Relaxed structures from a DFT study of an O vacancy near the interface of amorphous SiO2 on monolayer MoS2

They can include metastable forms and reference structures, such as a clean host or a free molecule. Learned potentials proposed many of the starting structures, and made any amorphous part.

A reaction's end (H9Mo16O85S32Si41, charge +1), relaxed in r2SCAN+rVV10:
183
Lattice="12.6898 0 0 0 10.9897 0 0 0 22.2049" pbc="T T T"
S 0.858 0.196 1.472
S 4.036 0.205 1.469
S 7.209 0.2 1.48
S 10.378 0.194 1.485
S 8.793 2.949 1.476
S 2.447 2.958 1.472
S 5.625 2.951 1.477
S 11.965 2.954 1.468
S 0.864 5.706 1.481
S 4.034 5.692 1.483
S 7.201 5.687 1.494
S 10.384 5.699 1.488
S 2.459 8.438 1.51
S 5.623 8.441 1.482
S 8.797 8.448 1.485
S 11.953 8.44 1.497
Mo 0.864 2.032 3.023
Mo 4.035 2.038 3.025
Mo 7.208 2.032 3.037
Mo 10.38 2.037 3.029
Mo 2.448 4.783 3.04
Mo 5.617 4.776 3.043
Mo 8.798 4.776 3.04
Mo 11.968 4.786 3.033
Mo 0.856 7.529 3.049
Mo 4.041 7.518 3.043
Mo 7.215 7.526 3.035
Mo 10.374 7.527 3.05
Mo 2.453 10.284 3.033
Mo 5.619 10.281 3.034
Mo 8.786 10.272 3.045
Mo 11.97 10.273 3.044
S 0.875 0.205 4.585
S 4.032 0.219 4.58
S 7.198 0.203 4.598
S 10.374 0.205 4.585
S 2.446 2.945 4.587
S 5.618 2.943 4.594
S 8.796 2.945 4.594
S 11.973 2.958 4.566
S 0.858 5.696 4.601
S 4.034 5.691 4.602
S 7.209 5.692 4.595
S 10.379 5.689 4.598
S 5.628 8.44 4.581
S 8.784 8.44 4.6
S 11.962 8.445 4.609
S 2.453 8.451 4.596
H 11.192 0.934 6.644
H 4.781 9.056 6.658
O 11.983 1.209 7.132
H 12 6.554 7.231
O 4.561 9.748 7.294
O 11.356 3.822 7.706
H 10.246 8.298 7.697
O 11.262 6.508 7.847
O 9.669 9.073 7.757
O 7.138 9.716 8.048
Si 12.09 2.447 8.137
Si 5.613 10.061 8.471
Si 11.021 5.119 8.661
Si 8.393 8.945 8.736
O 5.365 0.627 8.884
O 3.01 1.881 8.909
O 8.086 7.394 9.074
Si 1.493 2.283 9.225
O 9.488 5.146 9.154
O 5.247 3.218 9.356
O 6.803 5.167 9.413
Si 4.527 1.811 9.564
O 11.456 2.033 9.614
Si 8.18 5.935 9.731
O 5.322 9.146 9.773
O 0.894 0.668 9.858
O 12.059 4.936 9.886
Si 5.57 4.536 10.234
O 4.287 5.507 10.225
O 8.655 9.673 10.162
H 1.54 10.982 10.157
O 1.725 5.846 10.435
O 1.347 3.274 10.505
O 11.134 10.533 10.519
Si 12.006 0.874 10.57
Si 0.646 4.727 10.836
O 3.296 7.828 10.824
Si 4.349 9.005 11.033
Si 3.148 6.255 11.07
Si 9.598 10.528 11.107
O 9.128 1.103 11.157
O 4.397 1.675 11.177
O 3.405 10.332 11.193
O 8.241 5.919 11.351
O 5.838 4.286 11.817
O 12.38 1.367 12.048
O 10.659 5.866 12.027
Si 3.723 0.61 12.184
O 9.232 3.54 12.198
O 5.292 8.784 12.335
O 6.992 2.093 12.375
Si 8.615 2.052 12.385
O 0.273 4.915 12.409
Si 9.238 5.169 12.369
O 0.799 10.045 12.545
O 9.62 9.944 12.615
O 2.302 1.202 12.676
O 3.165 5.939 12.667
O 12.601 7.551 12.756
Si 0.82 0.635 12.967
Si 6.052 3.244 13.028
Si 11.95 6.08 12.973
O 4.678 0.067 13.364
Si 0.736 8.722 13.498
O 7.205 10.301 13.515
Si 5.684 9.788 13.557
O 9.032 1.24 13.74
O 4.656 2.721 13.69
O 2.255 8.193 13.741
Si 8.761 10.619 13.834
O 8.924 5.509 13.904
Si 2.796 6.688 14.061
O 6.87 3.867 14.289
O 0.421 0.838 14.493
O 11.429 6.012 14.505
O 1.588 5.964 14.894
O 0.063 9.232 14.891
O 4.139 6.752 14.968
O 5.481 9.032 14.952
Si 9.905 6.005 15.09
Si 4.057 2.809 15.209
O 2.811 3.804 15.191
O 9.248 10.03 15.23
O 9.265 7.42 15.536
Si 0.258 10.67 15.628
O 3.548 1.366 15.725
Si 6.768 3.644 15.898
Si 4.793 7.907 15.891
Si 1.792 4.767 15.984
O 5.195 3.395 16.207
O 9.931 4.962 16.32
Si 9.186 8.834 16.313
O 7.603 2.325 16.364
O 0.496 3.885 16.445
O 11.716 0.135 16.513
O 1.624 10.664 16.476
O 7.367 4.892 16.747
O 3.64 8.645 16.751
O 5.902 7.348 16.943
Si 2.67 0.808 16.967
O 7.82 9.073 17.168
O 2.433 5.381 17.343
O 10.484 8.858 17.252
Si 8.825 4.882 17.505
O 9.574 1.082 17.587
O 1.878 2.015 17.684
Si 8.329 2.07 17.809
Si 0.589 3.003 17.836
Si 11.125 0.784 17.867
O 3.648 0.054 18.003
Si 6.631 8.346 18.021
O 11.957 2.144 18.177
Si 3.826 9.438 18.159
O 8.91 3.499 18.333
O 9.114 6.132 18.456
O 5.405 9.274 18.588
H 6.738 0.762 18.741
O 12.63 8.471 18.7
Si 11.112 9.041 18.732
O 7.287 1.53 18.916
Si 2.08 5.207 18.938
O 0.934 4.042 19.027
O 11.211 10.646 19.037
O 2.673 8.881 19.137
O 7.361 7.753 19.334
H 3.889 4.04 19.567
O 1.515 6.572 19.55
Si 1.274 8.166 19.589
Si 8.856 7.177 19.667
O 10.069 8.265 19.714
O 3.406 4.84 19.785
O 8.851 6.477 21.114
O 0.88 8.707 21.054
H 8.063 6.004 21.4
H 1.573 8.718 21.726

A reaction's end (H9Mo16O85S32Si41, charge +1), relaxed in r2SCAN+rVV10:
183
Lattice="12.6898 0 0 0 10.9897 0 0 0 22.2049" pbc="T T T"
S 0.808 0.294 1.512
S 3.98 0.297 1.505
S 7.15 0.293 1.505
S 10.327 0.288 1.511
S 2.39 3.043 1.513
S 5.566 3.037 1.51
S 8.737 3.037 1.506
S 11.914 3.044 1.509
S 0.814 5.8 1.509
S 3.979 5.78 1.511
S 7.146 5.772 1.515
S 10.331 5.793 1.515
S 2.406 8.534 1.542
S 5.567 8.533 1.503
S 8.748 8.537 1.502
S 11.904 8.536 1.523
Mo 0.811 2.125 3.072
Mo 3.981 2.125 3.066
Mo 7.152 2.121 3.067
Mo 10.32 2.126 3.062
Mo 2.394 4.873 3.072
Mo 5.563 4.864 3.071
Mo 8.743 4.867 3.065
Mo 11.915 4.887 3.058
Mo 0.805 7.622 3.078
Mo 3.99 7.608 3.069
Mo 7.162 7.614 3.051
Mo 10.322 7.622 3.076
Mo 2.401 10.376 3.07
Mo 5.565 10.369 3.063
Mo 8.731 10.361 3.063
Mo 11.915 10.367 3.075
S 0.821 0.29 4.622
S 3.985 0.301 4.622
S 7.147 0.289 4.624
S 10.309 0.288 4.611
S 2.396 3.039 4.628
S 5.566 3.035 4.627
S 8.737 3.038 4.624
S 11.902 3.068 4.599
S 0.807 5.791 4.63
S 3.983 5.782 4.63
S 7.155 5.786 4.618
S 10.322 5.783 4.627
S 2.402 8.538 4.627
S 5.584 8.524 4.601
S 8.726 8.531 4.618
S 11.908 8.538 4.637
H 11.195 3.938 6.723
H 4.672 8.841 6.803
H 11.086 0.831 6.938
O 11.912 1.324 7.038
O 4.523 9.629 7.334
O 11.344 3.869 7.694
H 10.266 8.365 7.651
O 9.667 9.12 7.699
H 12.232 6.812 7.836
O 11.312 6.565 7.983
O 7.137 9.693 7.985
Si 12.197 2.39 8.198
Si 5.613 9.992 8.467
Si 8.401 8.965 8.696
O 5.342 0.554 8.839
Si 10.997 5.198 8.786
O 3.071 1.963 8.874
O 8.132 7.398 9.024
O 9.446 5.138 9.138
Si 1.546 2.164 9.324
O 5.427 3.094 9.395
O 6.734 5.237 9.434
Si 4.556 1.756 9.552
O 11.392 2.055 9.58
Si 8.133 5.965 9.733
O 0.899 0.722 9.817
O 5.445 9.079 9.79
O 12.074 4.811 9.885
O 8.671 9.685 10.116
O 4.17 5.229 10.23
Si 5.578 4.45 10.256
O 11.141 10.568 10.426
Si 12.093 0.871 10.489
O 1.401 3.255 10.538
O 1.674 5.859 10.477
O 3.482 7.671 10.782
Si 0.673 4.664 10.876
Si 4.46 8.9 11.045
O 9.098 1.102 11.12
Si 3.153 6.143 11.076
Si 9.631 10.55 11.051
O 4.388 1.586 11.153
O 3.494 10.182 11.219
O 8.249 5.942 11.341
O 5.897 4.276 11.84
O 12.379 1.326 12.013
O 10.66 5.817 12.01
Si 3.737 0.495 12.155
O 9.191 3.532 12.169
Si 8.609 2.026 12.367
O 6.987 2.052 12.398
O 0.252 4.844 12.431
Si 9.221 5.152 12.36
O 5.395 8.698 12.357
O 0.768 9.968 12.517
O 9.662 9.946 12.555
O 2.326 1.09 12.663
O 3.158 5.854 12.677
O 12.594 7.483 12.761
Si 0.82 0.562 12.903
Si 11.94 6.023 12.982
Si 6.066 3.216 13.05
O 4.731 0.023 13.344
Si 0.734 8.667 13.48
O 7.257 10.26 13.525
Si 5.735 9.749 13.556
O 9.066 1.22 13.713
O 4.658 2.71 13.687
O 2.259 8.136 13.705
Si 8.815 10.593 13.797
O 8.905 5.496 13.891
Si 2.8 6.641 14.055
O 6.882 3.825 14.319
O 0.424 0.772 14.439
O 11.408 5.949 14.506
O 1.593 5.932 14.903
O 4.152 6.721 14.949
O 0.077 9.169 14.887
O 5.503 9.011 14.959
Si 9.884 5.963 15.091
Si 4.054 2.769 15.203
O 2.809 3.765 15.195
O 9.322 9.988 15.184
O 9.261 7.381 15.54
Si 0.268 10.627 15.588
O 3.552 1.321 15.708
Si 6.762 3.59 15.925
Si 4.809 7.874 15.873
Si 1.795 4.731 15.987
O 5.186 3.343 16.218
O 9.901 4.913 16.314
Si 9.21 8.814 16.285
O 7.597 2.268 16.384
O 1.628 10.623 16.45
O 11.736 0.102 16.487
O 0.496 3.856 16.45
O 3.649 8.596 16.742
O 7.351 4.831 16.792
Si 2.67 0.764 16.946
O 5.926 7.319 16.923
O 7.835 9.073 17.124
O 10.499 8.818 17.239
O 2.443 5.341 17.346
Si 8.822 4.823 17.522
O 9.591 1.025 17.576
O 1.884 1.973 17.668
Si 11.146 0.737 17.845
Si 8.344 2.006 17.814
Si 0.597 2.961 17.831
O 3.644 0.012 17.989
Si 6.655 8.334 17.982
Si 3.838 9.398 18.142
O 11.965 2.102 18.172
O 8.928 3.435 18.341
O 9.129 6.062 18.485
O 5.424 9.252 18.559
H 6.742 0.71 18.736
O 12.655 8.415 18.683
Si 11.14 8.995 18.712
O 7.317 1.454 18.932
Si 2.094 5.16 18.939
O 0.948 3.994 19.029
O 11.245 10.599 19.016
O 2.697 8.831 19.134
O 7.396 7.745 19.29
H 3.924 4.008 19.517
O 1.536 6.523 19.565
Si 1.295 8.118 19.578
Si 8.873 7.151 19.655
O 10.103 8.219 19.701
O 3.423 4.783 19.781
O 0.891 8.667 21.041
O 8.826 6.497 21.127
H 8.031 6.018 21.38
H 1.59 8.723 21.704

A reaction's end (H9Mo16O85S32Si41, charge +1), relaxed in r2SCAN+rVV10:
183
Lattice="12.6898 0 0 0 10.9897 0 0 0 22.2049" pbc="T T T"
S 0.922 0.062 1.532
S 4.09 0.065 1.531
S 7.262 0.062 1.529
S 10.437 0.058 1.532
S 2.507 2.818 1.529
S 5.679 2.811 1.528
S 8.85 2.809 1.521
S 12.028 2.817 1.523
S 0.922 5.568 1.531
S 4.09 5.557 1.533
S 7.257 5.551 1.532
S 10.441 5.562 1.526
S 5.677 8.307 1.53
S 8.852 8.317 1.529
S 12.015 8.304 1.54
S 2.515 8.307 1.561
Mo 0.924 1.896 3.083
Mo 4.094 1.898 3.084
Mo 7.266 1.894 3.084
Mo 10.438 1.902 3.076
Mo 2.506 4.646 3.092
Mo 5.675 4.639 3.089
Mo 8.854 4.64 3.08
Mo 12.024 4.651 3.083
Mo 0.915 7.391 3.097
Mo 4.099 7.383 3.094
Mo 7.27 7.389 3.077
Mo 10.431 7.392 3.089
Mo 2.509 10.147 3.099
Mo 5.677 10.142 3.09
Mo 8.841 10.135 3.092
Mo 12.03 10.136 3.091
S 0.921 0.071 4.65
S 4.095 0.078 4.645
S 7.259 0.068 4.648
S 10.434 0.066 4.624
S 2.507 2.811 4.644
S 5.68 2.808 4.645
S 8.853 2.812 4.639
S 12.03 2.822 4.627
S 7.268 5.557 4.638
S 10.43 5.557 4.635
S 5.691 8.3 4.634
S 8.84 8.299 4.641
S 0.915 5.561 4.651
S 4.094 5.554 4.651
S 2.509 8.308 4.651
S 12.016 8.305 4.653
H 11.028 0.998 6.469
H 4.745 8.663 6.898
H 11.854 6.772 7.263
O 11.293 1.203 7.384
O 4.503 9.447 7.4
H 10.154 8.293 7.645
O 11.018 3.975 7.686
O 9.604 9.091 7.675
O 11.032 6.659 7.752
O 7.114 9.817 7.947
Si 11.548 2.552 8.146
H 0.581 2.724 8.073
Si 5.586 10.055 8.43
O 5.198 0.632 8.598
Si 10.823 5.319 8.643
Si 8.351 9.059 8.683
O 3.039 2.142 8.847
O 7.95 7.543 9.1
O 9.319 5.314 9.195
Si 1.545 2.306 9.339
O 5.472 3.099 9.408
Si 4.54 1.798 9.469
O 6.596 5.362 9.468
O 0.839 0.91 9.735
O 11.386 2.308 9.719
O 11.991 5.177 9.745
Si 7.999 6.098 9.779
O 5.52 9.358 9.885
O 8.673 9.826 10.068
Si 5.512 4.468 10.267
O 4.016 5.072 10.251
O 1.248 3.497 10.359
O 1.649 6.077 10.444
O 11.129 10.743 10.406
Si 12.074 1.037 10.504
Si 0.552 4.936 10.732
O 3.75 7.602 10.656
O 4.362 1.488 11.042
Si 3.15 6.178 11.044
Si 9.614 10.68 11.022
O 9.069 1.227 11.109
Si 4.526 8.929 11.064
O 3.416 10.086 11.306
O 8.098 6.049 11.392
O 5.849 4.324 11.85
O 12.419 1.455 12.018
O 10.536 5.949 11.999
Si 3.715 0.468 12.118
O 9.11 3.642 12.174
O 0.158 5.004 12.304
O 6.944 2.106 12.409
Si 8.567 2.124 12.37
Si 9.114 5.265 12.369
O 5.431 8.728 12.395
O 0.706 10.063 12.512
O 9.656 10.061 12.522
O 2.331 1.139 12.611
O 3.122 5.957 12.654
O 12.484 7.607 12.76
Si 0.823 0.645 12.909
Si 11.841 6.136 12.935
Si 6.026 3.271 13.062
O 4.738 0.078 13.309
Si 0.664 8.759 13.473
O 7.263 10.334 13.539
Si 5.747 9.814 13.565
O 9.052 1.314 13.706
O 4.614 2.761 13.679
O 2.186 8.214 13.675
Si 8.821 10.683 13.786
O 8.831 5.582 13.914
Si 2.757 6.732 14.035
O 6.841 3.881 14.328
O 0.458 0.864 14.449
O 11.362 5.988 14.472
O 1.563 6.005 14.883
O 4.11 6.835 14.928
O 0.037 9.271 14.889
O 5.487 9.114 14.981
Si 9.851 6.026 15.088
Si 4.011 2.829 15.194
O 2.772 3.833 15.179
O 9.342 10.064 15.162
O 9.273 7.46 15.546
Si 0.248 10.721 15.597
O 3.503 1.383 15.697
Si 6.719 3.653 15.935
Si 4.783 7.964 15.872
Si 1.767 4.808 15.971
O 5.141 3.402 16.215
O 9.864 4.975 16.31
Si 9.219 8.898 16.275
O 7.553 2.333 16.4
O 0.468 3.938 16.446
O 11.709 0.226 16.472
O 1.591 10.692 16.484
O 3.627 8.681 16.749
O 7.31 4.898 16.794
O 5.906 7.403 16.914
Si 2.639 0.84 16.955
O 7.836 9.15 17.106
O 10.508 8.914 17.232
O 2.423 5.422 17.325
Si 8.785 4.896 17.519
O 9.563 1.109 17.581
O 1.856 2.057 17.668
Si 11.122 0.835 17.844
Si 8.309 2.081 17.828
Si 0.572 3.051 17.83
O 3.628 0.101 17.992
Si 6.65 8.419 17.965
Si 3.832 9.488 18.145
O 11.937 2.2 18.179
O 8.888 3.513 18.349
O 9.103 6.141 18.47
O 5.425 9.348 18.54
O 12.651 8.518 18.716
Si 11.133 9.087 18.714
H 6.72 0.774 18.76
Si 2.086 5.246 18.921
O 7.293 1.522 18.951
O 0.934 4.087 19.021
O 11.232 10.693 19.01
O 2.701 8.921 19.147
O 7.385 7.831 19.278
H 3.913 4.085 19.493
O 1.535 6.611 19.548
Si 8.859 7.23 19.645
Si 1.3 8.206 19.594
O 10.086 8.302 19.688
O 3.419 4.866 19.753
O 8.831 6.566 21.112
O 0.924 8.734 21.072
H 8.075 6.023 21.356
H 1.631 8.735 21.729

A reaction's end (H9Mo16O85S32Si41, charge +1), relaxed in r2SCAN+rVV10:
183
Lattice="12.6898 0 0 0 10.9897 0 0 0 22.2049" pbc="T T T"
S 0.861 0.224 1.475
S 4.039 0.233 1.471
S 7.212 0.228 1.481
S 10.382 0.222 1.487
S 2.451 2.985 1.473
S 5.628 2.978 1.479
S 8.797 2.977 1.479
S 11.968 2.983 1.469
S 0.867 5.734 1.481
S 4.037 5.719 1.483
S 7.205 5.713 1.495
S 10.388 5.727 1.491
S 2.46 8.467 1.509
S 5.627 8.469 1.48
S 8.802 8.477 1.486
S 11.955 8.468 1.499
Mo 0.867 2.06 3.025
Mo 4.039 2.065 3.027
Mo 7.212 2.06 3.038
Mo 10.384 2.065 3.031
Mo 2.451 4.811 3.04
Mo 5.62 4.803 3.044
Mo 8.802 4.804 3.042
Mo 11.971 4.815 3.034
Mo 4.044 7.546 3.041
Mo 0.86 7.557 3.049
Mo 7.218 7.553 3.034
Mo 2.456 10.312 3.035
Mo 5.622 10.309 3.034
Mo 8.789 10.3 3.046
Mo 11.973 10.301 3.046
Mo 10.378 7.555 3.052
S 0.878 0.233 4.588
S 4.037 0.245 4.584
S 7.202 0.231 4.599
S 10.376 0.232 4.587
S 2.449 2.973 4.589
S 5.622 2.971 4.595
S 8.8 2.973 4.596
S 11.977 2.988 4.566
S 0.862 5.724 4.602
S 4.037 5.719 4.601
S 7.212 5.721 4.596
S 10.383 5.718 4.602
S 2.456 8.477 4.596
S 5.633 8.466 4.578
S 8.786 8.467 4.6
S 11.965 8.472 4.611
H 11.177 0.972 6.653
H 4.734 8.993 6.655
O 11.974 1.282 7.109
O 4.511 9.681 7.294
H 12.098 6.631 7.391
O 11.353 3.881 7.702
H 10.266 8.357 7.721
O 9.641 9.095 7.722
O 11.337 6.561 7.976
O 7.104 9.694 7.997
Si 12.042 2.487 8.16
Si 5.58 10.013 8.45
Si 11.042 5.138 8.699
Si 8.369 8.958 8.704
O 5.312 0.576 8.861
O 3.016 1.973 8.889
O 8.09 7.402 9.058
Si 1.45 2.086 9.183
O 9.516 5.176 9.199
O 5.34 3.157 9.363
O 6.823 5.172 9.434
Si 4.525 1.793 9.537
O 11.366 2.061 9.602
Si 8.19 5.962 9.747
O 0.863 0.693 9.822
O 5.349 9.091 9.761
O 12.093 4.84 9.917
O 8.608 9.701 10.123
Si 5.61 4.487 10.24
O 4.275 5.391 10.231
O 11.093 10.544 10.444
Si 12.036 0.85 10.461
O 1.75 5.78 10.468
O 1.363 3.187 10.674
O 3.366 7.753 10.847
Si 0.628 4.746 10.917
Si 4.39 8.964 11.034
O 9.075 1.115 11.129
O 4.361 1.669 11.149
Si 3.19 6.192 11.095
Si 9.577 10.551 11.055
O 3.448 10.271 11.189
O 8.258 5.965 11.367
H 1.725 2.719 11.472
O 5.878 4.279 11.83
O 12.334 1.308 11.996
Si 3.697 0.57 12.129
O 10.676 5.822 12.057
O 9.188 3.547 12.189
O 5.335 8.78 12.342
Si 8.598 2.045 12.373
O 6.973 2.071 12.407
Si 9.225 5.168 12.379
O 2.248 1.232 12.536
O 0.278 4.889 12.484
O 0.825 9.984 12.524
O 9.586 9.949 12.562
O 3.175 5.874 12.692
O 12.608 7.511 12.783
Si 0.786 0.573 12.883
Si 11.935 6.065 13.035
Si 6.055 3.239 13.051
O 4.631 0.073 13.352
Si 0.757 8.69 13.5
O 7.184 10.336 13.541
Si 5.667 9.81 13.558
O 9.048 1.238 13.721
O 4.64 2.738 13.688
O 2.276 8.157 13.731
Si 8.758 10.619 13.803
O 8.912 5.505 13.915
Si 2.813 6.659 14.074
O 6.862 3.858 14.319
O 0.462 0.802 14.428
O 11.406 6.008 14.556
O 1.596 5.961 14.914
O 0.082 9.211 14.887
O 4.159 6.739 14.973
O 5.445 9.06 14.955
Si 9.871 5.989 15.122
Si 4.045 2.802 15.21
O 2.793 3.791 15.186
O 9.268 10.003 15.183
O 9.227 7.399 15.568
Si 0.269 10.668 15.591
O 3.538 1.355 15.714
Si 6.75 3.626 15.926
Si 4.797 7.911 15.889
Si 1.793 4.757 15.999
O 5.173 3.381 16.22
O 9.896 4.932 16.338
Si 9.189 8.841 16.297
O 7.578 2.3 16.382
O 11.722 0.162 16.457
O 0.49 3.886 16.454
O 1.617 10.661 16.467
O 7.341 4.866 16.79
O 3.635 8.618 16.765
O 5.929 7.367 16.925
Si 2.664 0.8 16.961
O 10.502 8.86 17.217
O 7.831 9.113 17.16
O 2.449 5.354 17.357
Si 8.805 4.849 17.538
O 9.578 1.062 17.561
O 1.877 2.011 17.679
Si 11.132 0.776 17.83
Si 8.323 2.031 17.814
Si 0.586 2.996 17.839
O 3.643 0.045 17.994
Si 6.648 8.368 18.006
O 11.952 2.138 18.166
Si 3.829 9.431 18.162
O 8.896 3.459 18.353
O 9.112 6.092 18.492
O 5.414 9.283 18.578
H 6.738 0.707 18.735
O 12.649 8.452 18.673
Si 11.134 9.03 18.698
O 7.301 1.462 18.925
O 0.933 4.029 19.035
Si 2.087 5.189 18.952
O 11.241 10.635 18.994
O 2.683 8.878 19.15
O 7.381 7.767 19.311
O 1.53 6.562 19.549
H 3.863 3.993 19.62
Si 1.281 8.155 19.583
Si 8.866 7.181 19.666
O 10.089 8.258 19.68
O 3.404 4.815 19.808
O 0.864 8.695 21.041
O 8.853 6.528 21.133
H 8.065 6.064 21.433
H 1.546 8.716 21.724

A reaction's end (H9Mo16O85S32Si41, charge +1), relaxed in r2SCAN+rVV10:
183
Lattice="12.6898 0 0 0 10.9897 0 0 0 22.2049" pbc="T T T"
S 2.445 2.731 1.533
S 5.62 2.725 1.532
S 8.793 2.718 1.53
S 11.965 2.724 1.529
S 0.864 5.48 1.535
S 4.031 5.47 1.538
S 7.202 5.465 1.536
S 10.38 5.472 1.531
S 5.619 8.218 1.537
S 8.793 8.227 1.536
S 11.956 8.215 1.544
S 0.857 10.966 1.538
S 4.028 10.968 1.533
S 7.201 10.966 1.532
S 10.377 10.961 1.532
S 2.455 8.218 1.566
Mo 0.862 1.809 3.088
Mo 4.033 1.812 3.087
Mo 7.206 1.807 3.09
Mo 10.378 1.806 3.088
Mo 8.794 4.549 3.086
Mo 2.446 4.559 3.097
Mo 5.617 4.552 3.093
Mo 11.965 4.561 3.084
Mo 0.856 7.303 3.102
Mo 4.038 7.295 3.1
Mo 7.213 7.301 3.086
Mo 10.372 7.302 3.094
Mo 8.785 10.048 3.091
Mo 11.962 10.049 3.096
Mo 2.447 10.06 3.102
Mo 5.616 10.056 3.091
S 2.447 2.724 4.648
S 5.619 2.722 4.648
S 8.793 2.72 4.647
S 11.97 2.736 4.629
S 7.209 5.467 4.644
S 10.373 5.465 4.638
S 5.63 8.214 4.636
S 4.032 10.982 4.645
S 7.2 10.969 4.649
S 10.365 10.959 4.634
S 0.854 5.471 4.655
S 4.035 5.466 4.655
S 2.449 8.222 4.655
S 8.786 8.216 4.651
S 11.956 8.217 4.657
S 0.856 10.973 4.654
H 4.884 8.769 6.803
H 11.715 6.694 7.05
O 11.235 1.295 7.208
O 4.597 9.481 7.387
H 10.942 0.419 7.502
O 11.053 3.966 7.673
O 11.011 6.657 7.708
H 10.243 8.441 7.663
O 9.734 9.256 7.797
O 7.191 9.873 7.992
Si 11.548 2.534 8.14
H 0.573 2.686 8.054
Si 5.646 10.086 8.445
O 5.244 0.657 8.644
Si 10.837 5.319 8.609
Si 8.416 9.107 8.731
O 3.053 2.139 8.853
O 8.056 7.56 9.045
O 9.338 5.292 9.185
Si 1.557 2.309 9.332
O 5.477 3.149 9.391
O 6.616 5.415 9.445
Si 4.565 1.835 9.48
O 0.841 0.919 9.74
O 11.371 2.296 9.712
O 11.998 5.204 9.722
Si 8.038 6.118 9.748
O 5.556 9.355 9.883
Si 5.532 4.521 10.249
O 4.041 5.133 10.238
O 8.684 9.817 10.159
O 1.243 3.515 10.326
O 1.662 6.096 10.427
O 11.139 10.759 10.418
Si 12.086 1.056 10.526
Si 0.56 4.962 10.707
O 3.731 7.659 10.671
Si 3.158 6.219 11.038
O 9.095 1.247 11.136
O 4.386 1.559 11.06
Si 4.545 8.968 11.063
Si 9.636 10.699 11.078
O 3.458 10.151 11.285
O 8.123 6.088 11.362
O 5.872 4.366 11.83
O 12.436 1.488 12.029
O 10.555 5.988 11.978
Si 3.744 0.521 12.123
O 9.127 3.68 12.17
O 0.168 5.03 12.28
O 6.958 2.146 12.397
Si 8.58 2.165 12.381
Si 9.132 5.307 12.35
O 5.442 8.765 12.399
O 0.73 10.097 12.509
O 2.351 1.176 12.615
O 3.129 5.985 12.646
O 9.706 10.11 12.584
O 12.511 7.638 12.74
Si 0.847 0.676 12.918
Si 11.86 6.17 12.914
Si 6.04 3.314 13.046
O 4.76 0.117 13.316
Si 0.685 8.789 13.466
O 7.283 10.367 13.538
Si 5.764 9.848 13.571
O 9.051 1.367 13.728
O 4.63 2.804 13.666
O 2.207 8.245 13.67
Si 8.831 10.735 13.823
O 8.844 5.636 13.891
Si 2.773 6.761 14.03
O 6.858 3.921 14.312
O 11.376 6.031 14.45
O 0.473 0.891 14.455
O 1.579 6.035 14.878
O 4.128 6.865 14.919
O 0.053 9.296 14.881
O 5.505 9.144 14.986
Si 9.864 6.078 15.066
Si 4.03 2.865 15.185
O 2.787 3.864 15.173
O 9.332 10.127 15.209
O 9.289 7.514 15.521
Si 0.269 10.742 15.599
O 3.528 1.415 15.687
Si 6.739 3.691 15.92
Si 4.797 7.991 15.872
Si 1.783 4.839 15.967
O 5.162 3.439 16.201
O 9.879 5.024 16.285
Si 9.222 8.931 16.292
O 7.576 2.374 16.386
O 0.486 3.966 16.442
O 11.735 0.237 16.484
O 1.622 10.714 16.47
O 3.639 8.704 16.748
O 7.329 4.938 16.777
Si 2.665 0.867 16.944
O 5.914 7.423 16.917
O 7.841 9.164 17.128
O 10.511 8.935 17.245
O 2.441 5.452 17.319
Si 8.805 4.941 17.498
O 9.586 1.151 17.568
O 1.876 2.081 17.655
Si 11.139 0.861 17.847
Si 8.335 2.126 17.814
Si 0.595 3.075 17.826
O 3.652 0.126 17.981
Si 6.652 8.431 17.981
Si 3.838 9.511 18.145
O 11.961 2.223 18.177
O 8.916 3.56 18.327
O 9.12 6.192 18.442
O 5.426 9.358 18.553
O 12.652 8.55 18.723
Si 11.132 9.115 18.728
H 6.754 0.82 18.763
O 7.319 1.576 18.942
Si 2.104 5.277 18.916
O 0.96 4.109 19.017
O 11.228 10.723 19.018
O 2.696 8.959 19.141
O 7.383 7.839 19.294
H 3.925 4.117 19.513
O 1.544 6.641 19.537
Si 8.866 7.247 19.646
Si 1.302 8.234 19.596
O 3.439 4.909 19.749
O 10.084 8.332 19.701
O 8.849 6.548 21.096
O 0.925 8.75 21.077
H 8.088 6.017 21.347
H 1.613 8.702 21.752
